Relaxed structures: P21/c MoO2(010) on F-43m InSb(100)

5 cells of MoO2(010) on 6 of InSb(100), with [201] along [01-1]; the film is strained by −1.7% and −3.6% in the plane and +2.9% along its normal. The learned potential PET-MAD placed the film on the substrate, for up to three pairs of terminations. DFT then relaxed up to 6 Å on each side of the interface, with the rest of the substrate held and the rest of the film rigid, and the same atoms of each slab alone.

The strained slab of P21/c MoO2(010) alone (50 Mo and 100 O atoms), relaxed in r2SCAN+rVV10:
150
Lattice="0 9.2313 0 -13.847 -4.6157 0 0 0 25.92" pbc="T T F"
O -12.352 -2.814 6.761
O -10.938 -0.474 6.757
O -5.4 -0.474 6.757
O -9.582 1.802 6.761
O -4.043 1.802 6.761
O -13.708 4.141 6.757
O -8.169 4.141 6.757
O -2.63 4.141 6.757
O -6.813 6.417 6.761
O -1.274 6.417 6.761
Mo -11.283 -1.861 8.044
Mo -5.744 -1.861 8.044
Mo -8.513 2.754 8.044
Mo -2.975 2.754 8.044
Mo -0.205 7.37 8.044
Mo -12.754 -4.131 8.108
Mo -9.984 0.485 8.108
Mo -4.445 0.484 8.108
Mo -7.215 5.1 8.108
Mo -1.676 5.1 8.108
O -13.688 0.924 8.695
O -8.149 0.924 8.695
O -2.61 0.924 8.695
O -10.919 5.54 8.694
O -5.38 5.54 8.694
O -9.501 -1.302 8.766
O -3.962 -1.302 8.766
O -12.27 3.313 8.766
O -6.732 3.314 8.766
O -1.193 3.313 8.766
O -12.328 -1.302 9.449
O -6.789 -1.302 9.45
O -9.558 3.313 9.449
O -4.019 3.313 9.449
O -1.25 7.929 9.449
O -11.095 1.084 9.497
O -5.556 1.084 9.497
O -0.017 1.084 9.497
O -8.325 5.7 9.497
O -2.787 5.7 9.497
Mo -8.454 -1.732 10.511
Mo -12.834 0.367 10.46
Mo -7.295 0.367 10.46
Mo -1.756 0.367 10.46
Mo -11.223 2.883 10.511
Mo -5.684 2.883 10.511
Mo -0.146 2.883 10.511
Mo -10.065 4.983 10.46
Mo -4.526 4.983 10.46
Mo -2.915 7.499 10.511
O -10.164 -2.421 11.365
O -12.933 2.194 11.365
O -7.394 2.195 11.365
O -1.855 2.194 11.365
O -4.625 6.81 11.365
O -8.942 -0.09 11.469
O -3.403 -0.09 11.469
O -11.711 4.526 11.469
O -6.172 4.526 11.469
O -0.633 4.526 11.469
O -11.701 -0.099 11.923
O -6.162 -0.099 11.923
O -0.623 -0.099 11.923
O -8.931 4.516 11.923
O -3.393 4.516 11.923
O -12.928 -2.416 11.999
O -7.389 -2.416 11.999
O -10.159 2.2 11.999
O -4.62 2.2 11.999
O -1.85 6.816 11.999
Mo -11.22 -1.738 12.924
Mo -5.681 -1.738 12.924
Mo -8.451 2.878 12.924
Mo -2.912 2.878 12.924
Mo -0.142 7.494 12.924
Mo -12.866 -4.204 12.99
Mo -10.097 0.411 12.99
Mo -4.558 0.411 12.99
Mo -7.327 5.027 12.99
Mo -1.788 5.027 12.99
O -11.187 -3.507 13.956
O -9.66 -1.211 14.039
O -4.121 -1.211 14.039
O -8.417 1.109 13.956
O -2.879 1.109 13.956
O -12.43 3.404 14.039
O -6.891 3.404 14.039
O -1.352 3.404 14.039
O -5.648 5.725 13.956
O -0.109 5.725 13.956
O -12.409 -1.218 14.419
O -6.87 -1.218 14.419
O -9.64 3.397 14.419
O -4.101 3.398 14.419
O -1.332 8.013 14.419
O -11.179 1.097 14.521
O -5.64 1.097 14.521
O -0.101 1.097 14.521
O -8.41 5.713 14.521
O -2.871 5.713 14.521
Mo -12.866 0.412 15.402
Mo -7.327 0.411 15.402
Mo -1.788 0.411 15.402
Mo -10.096 5.027 15.402
Mo -4.558 5.027 15.402
Mo -8.477 -1.722 15.463
Mo -11.247 2.894 15.463
Mo -5.708 2.894 15.463
Mo -0.169 2.894 15.463
Mo -2.939 7.51 15.463
O -10.15 -2.422 16.494
O -12.919 2.193 16.494
O -7.38 2.193 16.494
O -1.842 2.193 16.494
O -4.611 6.809 16.494
O -8.913 -0.106 16.551
O -3.374 -0.106 16.551
O -11.682 4.51 16.551
O -6.144 4.51 16.551
O -0.605 4.51 16.551
O -11.743 -0.074 17.033
O -6.204 -0.074 17.033
O -0.666 -0.074 17.033
O -8.974 4.542 17.033
O -3.435 4.542 17.033
O -13.006 -2.377 17.093
O -7.467 -2.377 17.093
O -10.236 2.238 17.093
O -4.697 2.238 17.093
O -1.928 6.854 17.093
Mo -12.801 -4.194 17.933
Mo -11.255 -1.792 17.857
Mo -5.717 -1.792 17.857
Mo -10.032 0.422 17.933
Mo -4.493 0.422 17.933
Mo -8.486 2.824 17.857
Mo -2.947 2.824 17.857
Mo -7.263 5.037 17.933
Mo -1.724 5.037 17.933
Mo -0.178 7.439 17.857
O -11.62 -3.226 19.08
O -8.851 1.39 19.08
O -3.312 1.39 19.08
O -6.081 6.005 19.08
O -0.543 6.005 19.08
O -10.543 -0.779 19.309
O -5.005 -0.779 19.309
O -13.313 3.837 19.309
O -7.774 3.837 19.309
O -2.235 3.837 19.309

The interface (42 In, 50 Mo, 100 O and 42 Sb atoms), relaxed in r2SCAN+rVV10:
234
Lattice="0 9.2313 0 -13.847 -4.6157 0 0 0 50.4" pbc="T T F"
Sb -13.841 -2.311 7.118
Sb -9.226 2.305 7.118
Sb -4.61 6.92 7.118
In -13.842 -4.061 9.225
In -13.841 -0.571 9.229
In -4.609 -0.571 9.229
In -9.227 0.554 9.225
In -9.225 4.045 9.229
In -4.611 5.17 9.225
Sb -11.536 0.004 10.756
Sb -6.917 0.003 10.754
Sb -2.305 0.004 10.756
Sb -11.532 4.619 10.754
Sb -6.92 4.62 10.756
Sb -2.301 4.619 10.754
In -11.519 -2.302 12.414
In -6.944 -2.302 12.413
In -11.56 2.314 12.413
In -6.903 2.314 12.414
In -2.329 2.313 12.413
In -2.288 6.929 12.414
Sb -9.231 -2.308 14.036
Sb -9.231 2.308 14.036
Sb -4.616 2.308 14.036
Sb 0 2.308 14.036
Sb -4.616 6.923 14.036
Sb 0 6.923 14.036
In -9.231 0 15.668
In -4.616 0 15.668
In 0 0 15.668
In -9.231 4.616 15.668
In -4.616 4.616 15.668
In 0 4.616 15.668
Sb -11.539 0 17.3
Sb -6.923 0 17.3
Sb -2.308 0 17.3
Sb -11.539 4.616 17.3
Sb -6.923 4.616 17.3
Sb -2.308 4.616 17.3
In -11.539 -2.308 18.932
In -6.923 -2.308 18.932
In -11.539 2.308 18.932
In -6.923 2.308 18.932
In -2.308 2.308 18.932
In -2.308 6.923 18.932
Sb -9.231 -2.308 20.564
Sb -9.231 2.308 20.564
Sb -4.616 2.308 20.564
Sb 0 2.308 20.564
Sb -4.616 6.923 20.564
Sb 0 6.923 20.564
In -9.231 0 22.195
In -4.616 0 22.195
In 0 0 22.195
In -9.231 4.616 22.195
In -4.616 4.616 22.195
In 0 4.616 22.195
Sb -11.539 0 23.827
Sb -6.923 0 23.827
Sb -2.308 0 23.827
Sb -11.539 4.616 23.827
Sb -6.923 4.616 23.827
Sb -2.308 4.616 23.827
In -6.622 2.335 25.417
In -2.438 2.301 25.438
In -2.555 6.92 25.396
In -11.495 -2.314 25.493
In -11.575 2.32 25.523
In -6.872 6.886 25.513
Sb -0.214 6.88 26.907
Sb -0.123 2.35 27.037
Sb -8.933 2.46 27.012
Sb -9.215 -2.261 27.148
Sb -4.51 2.64 27.261
Sb -4.638 6.959 27.306
In -10.153 0.014 28.511
In -5.252 0.242 28.527
In -0.051 9.213 28.502
In -9.429 4.652 28.704
In -3.291 4.911 28.853
In -12.792 0.897 29.025
Sb -7.743 1.251 29.486
Sb -0.924 3.469 29.543
Sb -11.748 3.576 29.816
O -4.919 -0.641 30.496
O -10.574 -0.718 30.639
O -8.778 4.582 30.722
O -6.692 6.36 30.671
O -0.681 -0.11 30.774
O -4.385 1.919 30.843
O -1.581 6.473 30.774
O -12.69 -2.503 30.887
O -3.587 4.67 30.978
O -10.148 2.015 31.087
Mo -8.447 2.909 31.819
Mo -12.953 -4.286 31.917
Mo -5.703 -1.828 31.942
Mo -2.949 2.961 31.868
Mo -0.237 7.509 31.886
Mo -11.356 -1.831 31.996
Mo -4.543 0.477 32.037
Mo -7.326 5.042 32.006
Mo -10.114 0.461 32.108
Mo -1.903 5.106 32.069
O -11.174 -3.569 32.834
O -8.415 1.035 32.845
O -2.843 1.05 32.798
O -0.079 5.668 32.812
O -9.609 -1.298 32.916
O -4.06 -1.279 32.874
O -6.851 3.365 32.912
O -1.353 3.397 32.929
O -5.617 5.68 32.921
O -12.493 3.376 32.994
O -6.884 -1.263 33.292
O -9.647 3.359 33.343
O -1.371 7.947 33.337
O -12.424 -1.251 33.392
O -5.668 1.051 33.408
O -4.106 3.352 33.361
O -8.402 5.656 33.419
O -11.215 1.041 33.493
O -0.13 1.095 33.456
O -2.892 5.669 33.538
Mo -12.931 0.377 34.414
Mo -7.356 0.35 34.407
Mo -1.795 0.372 34.399
Mo -10.1 4.972 34.401
Mo -4.589 4.964 34.441
Mo -8.48 -1.774 34.459
Mo -5.723 2.847 34.458
Mo -0.201 2.848 34.466
Mo -11.254 2.87 34.453
Mo -2.94 7.483 34.491
O -10.165 -2.457 35.372
O -7.411 2.145 35.378
O -12.95 2.16 35.382
O -1.879 2.164 35.375
O -4.636 6.782 35.377
O -8.95 -0.153 35.476
O -3.408 -0.125 35.47
O -11.703 4.483 35.483
O -6.186 4.452 35.491
O -0.665 4.485 35.475
O -11.739 -0.13 35.887
O -6.173 -0.143 35.861
O -0.641 -0.137 35.866
O -10.173 2.154 35.95
O -8.944 4.474 35.868
O -3.424 4.48 35.903
O -12.953 -2.461 35.961
O -4.637 2.147 35.96
O -7.395 6.763 35.95
O -1.87 6.779 35.965
Mo -11.256 -1.77 36.891
Mo -5.717 -1.77 36.891
Mo -8.487 2.846 36.891
Mo -2.948 2.846 36.891
Mo -0.178 7.461 36.891
Mo -12.902 -4.237 36.957
Mo -10.133 0.379 36.957
Mo -4.594 0.379 36.957
Mo -7.363 4.995 36.957
Mo -1.824 4.995 36.957
O -11.223 -3.539 37.923
O -8.453 1.077 37.923
O -2.915 1.077 37.923
O -5.684 5.692 37.923
O -0.145 5.692 37.923
O -9.696 -1.244 38.006
O -4.157 -1.244 38.006
O -12.466 3.372 38.006
O -6.927 3.372 38.006
O -1.388 3.372 38.006
O -12.445 -1.251 38.387
O -6.906 -1.251 38.387
O -9.676 3.365 38.387
O -4.137 3.365 38.387
O -1.368 7.981 38.387
O -11.215 1.065 38.489
O -5.676 1.065 38.489
O -0.137 1.065 38.489
O -8.446 5.68 38.489
O -2.907 5.68 38.489
Mo -8.513 -1.754 39.43
Mo -12.902 0.379 39.369
Mo -7.363 0.379 39.369
Mo -1.824 0.379 39.369
Mo -11.283 2.861 39.43
Mo -5.744 2.861 39.43
Mo -0.205 2.861 39.43
Mo -10.132 4.995 39.369
Mo -4.594 4.995 39.369
Mo -2.975 7.477 39.43
O -10.186 -2.455 40.461
O -8.949 -0.138 40.518
O -3.41 -0.138 40.518
O -12.955 2.161 40.461
O -7.416 2.161 40.461
O -1.878 2.161 40.461
O -11.719 4.478 40.518
O -6.18 4.478 40.518
O -0.641 4.478 40.518
O -4.647 6.777 40.461
O -11.779 -0.107 41
O -6.24 -0.107 41
O -0.702 -0.107 41
O -9.01 4.509 41
O -3.471 4.509 41
O -13.042 -2.41 41.06
O -7.503 -2.41 41.06
O -10.272 2.206 41.06
O -4.733 2.206 41.06
O -1.964 6.822 41.06
Mo -11.291 -1.824 41.825
Mo -5.753 -1.824 41.825
Mo -8.522 2.791 41.825
Mo -2.983 2.791 41.825
Mo -0.214 7.407 41.825
Mo -12.837 -4.226 41.9
Mo -10.068 0.39 41.9
Mo -4.529 0.389 41.9
Mo -7.299 5.005 41.9
Mo -1.76 5.005 41.9
O -11.656 -3.258 43.047
O -8.887 1.357 43.047
O -3.348 1.357 43.047
O -6.117 5.973 43.047
O -0.579 5.973 43.047
O -10.579 -0.811 43.276
O -5.041 -0.811 43.276
O -13.349 3.804 43.276
O -7.81 3.804 43.276
O -2.271 3.804 43.276
